Relaxed structures from a DFT study of an adlayer of NH3 on Ru/Si-terminated CsCl-type RuSi(110)

They can include metastable forms and reference structures, such as a clean host or a free molecule. Learned potentials proposed many of the starting structures, and made any amorphous part.

A slab (H21N7Ru32Si32), relaxed in rev-vdW-DF2 with the first 32 atoms held:
92
Lattice="10.1525 0 0 -3.3842 9.5719 0 0 0 22.5" pbc="T T F"
Ru 0.846 1.196 6
Si 3.384 1.196 6
Ru 5.922 1.196 6
Si 8.46 1.196 6
Si 0 3.59 6
Ru 2.538 3.59 6
Si 5.076 3.59 6
Ru 7.614 3.59 6
Ru -0.846 5.982 6
Si 1.692 5.982 6
Ru 4.23 5.982 6
Si 6.768 5.982 6
Si -1.692 8.375 6
Ru 0.846 8.375 6
Si 3.384 8.375 6
Ru 5.922 8.375 6
Si 0 0 8.072
Ru 2.538 0 8.072
Si 5.076 0 8.072
Ru 7.614 0 8.072
Ru -0.846 2.393 8.072
Si 1.692 2.393 8.072
Ru 4.23 2.393 8.072
Si 6.768 2.393 8.072
Si -1.692 4.786 8.072
Ru 0.846 4.786 8.072
Si 3.384 4.786 8.072
Ru 5.922 4.786 8.072
Ru -2.538 7.179 8.072
Si 0 7.179 8.072
Ru 2.538 7.179 8.072
Si 5.076 7.179 8.072
Ru 0.834 1.204 10.124
Ru 5.912 1.204 10.102
Ru 2.546 3.585 10.126
Ru 7.603 3.599 10.126
Ru -0.837 5.976 10.132
Ru 4.218 5.992 10.124
Ru 5.968 8.344 10.112
Ru 0.832 8.382 10.129
Si 3.38 1.194 10.205
Si 8.46 1.206 10.176
Si 0.002 3.591 10.21
Si 5.076 3.593 10.204
Si 1.692 5.981 10.212
Si 6.767 5.976 10.212
Si -1.687 8.378 10.214
Si 3.374 8.371 10.178
Ru 4.287 9.531 12.115
Si 5.128 0.035 12.183
Si 10.136 0.012 12.163
Ru 2.452 0.063 12.222
Ru 4.305 2.34 12.204
Si 6.755 2.334 12.182
Si 1.668 2.382 12.178
Ru 9.213 2.448 12.206
Ru 0.935 4.721 12.219
Si -1.685 4.789 12.167
Si 3.381 4.819 12.183
Ru 5.829 4.844 12.219
Ru -2.456 7.118 12.234
Si 0 7.16 12.166
Si 5.066 7.191 12.158
Ru 2.457 7.251 12.212
N 3.917 2.606 14.448
N 9.364 2.069 14.464
N 6.326 4.513 14.484
N 0.631 4.948 14.463
N 2.933 7.315 14.504
N 7.203 7.477 14.47
H 3.604 8.101 14.491
N -0.436 9.256 14.491
H 8.773 1.234 14.591
H 2.974 2.247 14.648
H 7.269 4.902 14.624
H 6.239 7.159 14.641
H -0.472 8.235 14.618
H -2.959 8.493 14.631
H 6.399 3.503 14.664
H 3.9 3.613 14.657
H -0.373 5.004 14.694
H 1.056 5.838 14.74
H 0.54 9.535 14.661
H 0.169 1.822 14.759
H 3.435 6.482 14.848
H 1.06 4.202 15.024
H 4.585 2.15 15.084
H 9.009 2.808 15.085
H 2.357 0.123 15.212
H 5.7 4.923 15.193
H -2.334 7.04 15.17
H 2.195 7.558 15.179

A slab (H21N7Ru32Si32), relaxed in rev-vdW-DF2 with the first 32 atoms held:
92
Lattice="10.1525 0 0 -3.3842 9.5719 0 0 0 22.5" pbc="T T F"
Ru 0.846 1.196 6
Si 3.384 1.196 6
Ru 5.922 1.196 6
Si 8.46 1.196 6
Si 0 3.59 6
Ru 2.538 3.59 6
Si 5.076 3.59 6
Ru 7.614 3.59 6
Ru -0.846 5.982 6
Si 1.692 5.982 6
Ru 4.23 5.982 6
Si 6.768 5.982 6
Si -1.692 8.375 6
Ru 0.846 8.375 6
Si 3.384 8.375 6
Ru 5.922 8.375 6
Si 0 0 8.072
Ru 2.538 0 8.072
Si 5.076 0 8.072
Ru 7.614 0 8.072
Ru -0.846 2.393 8.072
Si 1.692 2.393 8.072
Ru 4.23 2.393 8.072
Si 6.768 2.393 8.072
Si -1.692 4.786 8.072
Ru 0.846 4.786 8.072
Si 3.384 4.786 8.072
Ru 5.922 4.786 8.072
Ru -2.538 7.179 8.072
Si 0 7.179 8.072
Ru 2.538 7.179 8.072
Si 5.076 7.179 8.072
Ru 0.84 1.201 10.128
Ru 5.911 1.206 10.103
Ru 2.543 3.585 10.126
Ru 7.633 3.581 10.11
Ru -0.845 5.982 10.14
Ru 4.187 6.011 10.107
Ru 5.967 8.343 10.109
Ru 0.836 8.381 10.132
Si 3.379 1.192 10.211
Si 8.462 1.205 10.181
Si 0.001 3.59 10.216
Si 5.075 3.584 10.178
Si 1.683 5.976 10.215
Si 6.778 5.98 10.191
Si -1.685 8.378 10.227
Si 3.374 8.375 10.179
Ru 5.874 4.805 12.117
Ru 4.284 9.536 12.115
Si 5.141 0.039 12.178
Ru 2.469 0.062 12.228
Si 1.693 2.393 12.201
Ru 4.294 2.36 12.197
Si 6.768 2.391 12.225
Ru 9.236 2.421 12.212
Ru 0.912 4.731 12.217
Si 3.399 4.814 12.191
Si 8.417 4.761 12.201
Si -0.008 7.171 12.18
Ru 2.467 7.235 12.213
Si 5.063 7.166 12.155
Si 6.763 9.555 12.167
Ru -2.474 7.128 12.25
H 8.783 1.028 14.435
N 7.165 7.392 14.441
N 9.255 1.948 14.493
N 4.244 2.697 14.472
H 4.55 3.681 14.52
N 0.635 4.893 14.472
N 2.878 7.238 14.46
H 6.198 7.746 14.489
N -0.429 9.385 14.481
H 3.917 0.148 14.62
H 3.401 8.117 14.584
H 0.116 5.744 14.732
H 3.5 6.463 14.735
H -0.426 8.385 14.725
H 0.077 4.084 14.757
H 0.027 1.793 14.92
H 3.316 2.628 14.911
H 7.114 4.306 14.896
H -2.41 8.093 14.912
H 4.919 2.131 15.001
H 1.521 4.868 14.988
H 7.206 6.513 14.991
H 2.345 0.318 15.138
H 8.685 2.533 15.116
H 2.064 7.258 15.087
N 7.172 4.703 15.848
H 7.961 4.276 16.343
H 6.319 4.428 16.343

A slab (H24N8Ru32Si32), relaxed in rev-vdW-DF2 with the first 32 atoms held:
96
Lattice="10.1525 0 0 -3.3842 9.5719 0 0 0 22.5" pbc="T T F"
Ru 0.846 1.196 6
Si 3.384 1.196 6
Ru 5.922 1.196 6
Si 8.46 1.196 6
Si 0 3.59 6
Ru 2.538 3.59 6
Si 5.076 3.59 6
Ru 7.614 3.59 6
Ru -0.846 5.982 6
Si 1.692 5.982 6
Ru 4.23 5.982 6
Si 6.768 5.982 6
Si -1.692 8.375 6
Ru 0.846 8.375 6
Si 3.384 8.375 6
Ru 5.922 8.375 6
Si 0 0 8.072
Ru 2.538 0 8.072
Si 5.076 0 8.072
Ru 7.614 0 8.072
Ru -0.846 2.393 8.072
Si 1.692 2.393 8.072
Ru 4.23 2.393 8.072
Si 6.768 2.393 8.072
Si -1.692 4.786 8.072
Ru 0.846 4.786 8.072
Si 3.384 4.786 8.072
Ru 5.922 4.786 8.072
Ru -2.538 7.179 8.072
Si 0 7.179 8.072
Ru 2.538 7.179 8.072
Si 5.076 7.179 8.072
Ru 0.861 1.186 10.125
Ru 5.907 1.207 10.125
Ru 2.523 3.6 10.125
Ru 7.63 3.579 10.125
Ru -0.861 5.993 10.125
Ru 4.245 5.972 10.125
Ru 0.861 8.365 10.125
Ru 5.908 8.386 10.125
Si 3.385 1.197 10.202
Si 8.461 1.196 10.202
Si 0 3.59 10.202
Si 5.076 3.59 10.202
Si 1.692 5.982 10.202
Si 6.769 5.983 10.202
Si -1.692 8.376 10.202
Si 3.384 8.376 10.202
Si 0 0 12.158
Si 5.077 0 12.158
Ru 7.515 0.07 12.217
Ru -0.747 2.322 12.217
Si 1.692 2.393 12.155
Si 6.769 2.393 12.155
Ru 4.131 2.464 12.217
Ru 6.022 4.716 12.217
Si -1.692 4.786 12.158
Si 3.385 4.786 12.158
Ru 0.747 4.856 12.217
Ru 2.637 7.108 12.217
Si 0 7.179 12.155
Si 5.077 7.179 12.155
Ru 7.516 7.25 12.217
Ru -0.746 9.502 12.217
N 2.177 0.269 14.467
N 4.605 2.142 14.467
N 8.934 2.645 14.467
N 1.208 4.518 14.467
N 5.561 5.055 14.467
N -2.164 6.928 14.467
N 2.165 7.431 14.467
N 4.593 9.304 14.467
H 8.94 0.051 14.644
H 4.627 1.128 14.645
H 2.177 1.286 14.629
H 7.975 2.307 14.63
H 5.563 2.482 14.629
H 1.209 3.502 14.63
H -1.24 3.66 14.643
H 4.598 4.737 14.645
H 2.172 4.837 14.644
H 8.011 5.914 14.645
H 5.562 6.072 14.629
H 1.207 7.093 14.63
H -1.205 7.268 14.629
H 4.593 8.287 14.63
H 2.144 8.446 14.643
H -2.17 9.524 14.645
H 7.357 0.171 15.164
H -0.599 2.208 15.164
H 3.985 2.58 15.165
H 6.181 4.617 15.164
H 0.589 4.957 15.165
H 2.786 6.994 15.164
H 7.369 7.366 15.165
H -0.587 9.403 15.164

A slab (H24N8Ru32Si32), relaxed in rev-vdW-DF2 with the first 32 atoms held:
96
Lattice="10.1525 0 0 -3.3842 9.5719 0 0 0 22.5" pbc="T T F"
Ru 0.846 1.196 6
Si 3.384 1.196 6
Ru 5.922 1.196 6
Si 8.46 1.196 6
Si 0 3.59 6
Ru 2.538 3.59 6
Si 5.076 3.59 6
Ru 7.614 3.59 6
Ru -0.846 5.982 6
Si 1.692 5.982 6
Ru 4.23 5.982 6
Si 6.768 5.982 6
Si -1.692 8.375 6
Ru 0.846 8.375 6
Si 3.384 8.375 6
Ru 5.922 8.375 6
Si 0 0 8.072
Ru 2.538 0 8.072
Si 5.076 0 8.072
Ru 7.614 0 8.072
Ru -0.846 2.393 8.072
Si 1.692 2.393 8.072
Ru 4.23 2.393 8.072
Si 6.768 2.393 8.072
Si -1.692 4.786 8.072
Ru 0.846 4.786 8.072
Si 3.384 4.786 8.072
Ru 5.922 4.786 8.072
Ru -2.538 7.179 8.072
Si 0 7.179 8.072
Ru 2.538 7.179 8.072
Si 5.076 7.179 8.072
Ru 0.861 1.186 10.125
Ru 5.907 1.207 10.125
Ru 2.523 3.6 10.125
Ru 7.629 3.579 10.125
Ru -0.861 5.993 10.125
Ru 4.245 5.972 10.125
Ru 0.861 8.365 10.125
Ru 5.907 8.386 10.125
Si 3.384 1.196 10.202
Si 8.46 1.196 10.202
Si 0 3.59 10.202
Si 5.076 3.59 10.202
Si 1.692 5.982 10.202
Si 6.768 5.982 10.202
Si -1.692 8.375 10.202
Si 3.384 8.376 10.202
Si 0 0 12.156
Si 5.076 0 12.157
Ru 7.515 0.07 12.217
Ru -0.747 2.323 12.217
Si 1.692 2.393 12.157
Si 6.769 2.393 12.156
Ru 4.131 2.463 12.217
Ru 6.022 4.716 12.217
Si -1.692 4.786 12.157
Si 3.384 4.786 12.157
Ru 0.747 4.856 12.217
Ru 2.638 7.109 12.217
Si 0 7.179 12.157
Si 5.076 7.179 12.157
Ru 7.515 7.249 12.217
Ru -0.747 9.502 12.217
N 2.171 0.26 14.467
N 4.599 2.133 14.466
N 8.939 2.651 14.466
N 1.214 4.526 14.467
N 5.554 5.046 14.467
N -2.17 6.919 14.467
N 2.171 7.438 14.467
N 4.598 9.312 14.467
H 8.944 0.068 14.637
H 4.61 1.118 14.637
H 2.161 1.275 14.636
H 7.979 2.321 14.637
H 5.56 2.462 14.635
H 1.225 3.51 14.636
H -1.226 3.667 14.636
H 4.593 4.718 14.636
H 2.175 4.855 14.638
H 7.993 5.904 14.637
H 5.545 6.061 14.638
H 1.21 7.108 14.636
H -1.209 7.248 14.637
H 4.609 8.296 14.635
H 2.159 8.453 14.637
H -2.175 9.504 14.637
H 7.363 0.177 15.165
H -0.593 2.214 15.163
H 3.979 2.572 15.164
H 6.174 4.607 15.164
H 0.594 4.963 15.165
H 2.791 7 15.163
H 7.363 7.358 15.164
H -0.595 9.393 15.164

A slab (H24N8Ru32Si32), relaxed in rev-vdW-DF2 with the first 32 atoms held:
96
Lattice="10.1525 0 0 -3.3842 9.5719 0 0 0 22.5" pbc="T T F"
Ru 0.846 1.196 6
Si 3.384 1.196 6
Ru 5.922 1.196 6
Si 8.46 1.196 6
Si 0 3.59 6
Ru 2.538 3.59 6
Si 5.076 3.59 6
Ru 7.614 3.59 6
Ru -0.846 5.982 6
Si 1.692 5.982 6
Ru 4.23 5.982 6
Si 6.768 5.982 6
Si -1.692 8.375 6
Ru 0.846 8.375 6
Si 3.384 8.375 6
Ru 5.922 8.375 6
Si 0 0 8.072
Ru 2.538 0 8.072
Si 5.076 0 8.072
Ru 7.614 0 8.072
Ru -0.846 2.393 8.072
Si 1.692 2.393 8.072
Ru 4.23 2.393 8.072
Si 6.768 2.393 8.072
Si -1.692 4.786 8.072
Ru 0.846 4.786 8.072
Si 3.384 4.786 8.072
Ru 5.922 4.786 8.072
Ru -2.538 7.179 8.072
Si 0 7.179 8.072
Ru 2.538 7.179 8.072
Si 5.076 7.179 8.072
Ru 0.852 1.192 10.123
Ru 5.916 1.201 10.123
Ru 2.53 3.595 10.123
Ru 7.622 3.584 10.123
Ru -0.852 5.987 10.123
Ru 4.236 5.978 10.123
Ru 0.854 8.37 10.123
Ru 5.915 8.381 10.123
Si 3.385 1.198 10.197
Si 8.46 1.196 10.201
Si -0.001 3.589 10.201
Si 5.077 3.591 10.197
Si 1.692 5.982 10.201
Si 6.769 5.984 10.197
Si -1.691 8.377 10.197
Si 3.384 8.375 10.201
Si 0.029 0.031 12.175
Si 5.096 0.038 12.175
Ru 7.58 0.021 12.202
Ru -0.815 2.368 12.202
Si 1.671 2.356 12.172
Ru 4.189 2.427 12.195
Si 6.74 2.361 12.172
Si -1.673 4.824 12.175
Ru 0.812 4.807 12.203
Si 3.414 4.817 12.175
Ru 5.968 4.758 12.196
Si -0.028 7.146 12.172
Si 5.055 7.142 12.172
Ru 2.57 7.154 12.202
Ru 7.573 7.213 12.196
Ru -0.8 9.544 12.195
N 3.964 2.527 14.53
N 9.003 2.62 14.506
N 1.162 4.574 14.506
N 6.14 4.578 14.531
N 7.346 7.314 14.531
N 2.234 7.405 14.507
N -0.63 9.364 14.53
N 4.544 9.362 14.506
H 8.873 0.137 14.718
H 3.031 2.156 14.74
H 8.059 2.288 14.743
H -1.137 3.627 14.717
H 1.163 3.574 14.742
H 6.102 3.574 14.74
H 2.107 4.921 14.717
H 6.412 6.942 14.738
H 1.291 7.072 14.743
H -0.669 8.36 14.738
H 2.246 8.412 14.718
H 4.545 8.361 14.744
H 3.679 0.106 14.851
H 3.953 3.503 14.851
H 7.064 4.893 14.851
H -2.819 8.29 14.852
H 2.04 0.267 15.11
H 7.265 0.266 15.14
H 4.65 2.011 15.11
H -0.48 2.154 15.141
H 0.499 5.049 15.141
H 5.426 5.052 15.112
H -2.121 6.799 15.112
H 2.904 6.939 15.141

A slab (H24N8Ru32Si32), relaxed in rev-vdW-DF2 with the first 32 atoms held:
96
Lattice="10.1525 0 0 -3.3842 9.5719 0 0 0 22.5" pbc="T T F"
Ru 0.846 1.196 6
Si 3.384 1.196 6
Ru 5.922 1.196 6
Si 8.46 1.196 6
Si 0 3.59 6
Ru 2.538 3.59 6
Si 5.076 3.59 6
Ru 7.614 3.59 6
Ru -0.846 5.982 6
Si 1.692 5.982 6
Ru 4.23 5.982 6
Si 6.768 5.982 6
Si -1.692 8.375 6
Ru 0.846 8.375 6
Si 3.384 8.375 6
Ru 5.922 8.375 6
Si 0 0 8.072
Ru 2.538 0 8.072
Si 5.076 0 8.072
Ru 7.614 0 8.072
Ru -0.846 2.393 8.072
Si 1.692 2.393 8.072
Ru 4.23 2.393 8.072
Si 6.768 2.393 8.072
Si -1.692 4.786 8.072
Ru 0.846 4.786 8.072
Si 3.384 4.786 8.072
Ru 5.922 4.786 8.072
Ru -2.538 7.179 8.072
Si 0 7.179 8.072
Ru 2.538 7.179 8.072
Si 5.076 7.179 8.072
Ru 0.861 1.186 10.126
Ru 5.907 1.207 10.125
Ru 2.523 3.6 10.125
Ru 7.63 3.579 10.125
Ru -0.861 5.993 10.125
Ru 4.245 5.972 10.125
Ru 0.861 8.365 10.125
Ru 5.907 8.386 10.125
Si 3.384 1.197 10.202
Si 8.461 1.197 10.202
Si 0 3.59 10.202
Si 5.076 3.59 10.202
Si 1.692 5.983 10.202
Si 6.769 5.983 10.202
Si -1.692 8.376 10.202
Si 3.384 8.376 10.202
Si 0 0 12.157
Si 5.076 0 12.157
Ru 7.515 0.07 12.217
Ru -0.746 2.323 12.217
Si 1.692 2.393 12.156
Si 6.768 2.393 12.157
Ru 4.131 2.464 12.217
Ru 6.022 4.716 12.217
Si -1.692 4.786 12.157
Si 3.384 4.786 12.157
Ru 0.747 4.856 12.217
Ru 2.638 7.109 12.217
Si 0 7.179 12.157
Si 5.076 7.179 12.157
Ru 7.515 7.25 12.217
Ru -0.746 9.502 12.217
N 2.17 0.259 14.467
N 4.598 2.132 14.467
N 8.938 2.653 14.468
N 1.214 4.525 14.468
N 5.554 5.045 14.467
N -2.17 6.918 14.467
N 2.17 7.438 14.467
N 4.598 9.312 14.468
H 8.944 0.067 14.637
H 4.608 1.117 14.635
H 2.155 1.275 14.637
H 7.978 2.322 14.636
H 5.559 2.461 14.638
H 1.224 3.51 14.636
H -1.227 3.668 14.638
H 4.593 4.715 14.636
H 2.175 4.853 14.638
H 7.993 5.902 14.635
H 5.542 6.061 14.638
H 1.209 7.109 14.636
H -1.21 7.246 14.638
H 4.608 8.296 14.637
H 2.158 8.453 14.638
H -2.174 9.499 14.636
H 7.364 0.179 15.166
H -0.595 2.216 15.166
H 3.978 2.57 15.165
H 6.174 4.608 15.165
H 0.595 4.963 15.166
H 2.79 7 15.164
H 7.362 7.355 15.165
H -0.594 9.395 15.164
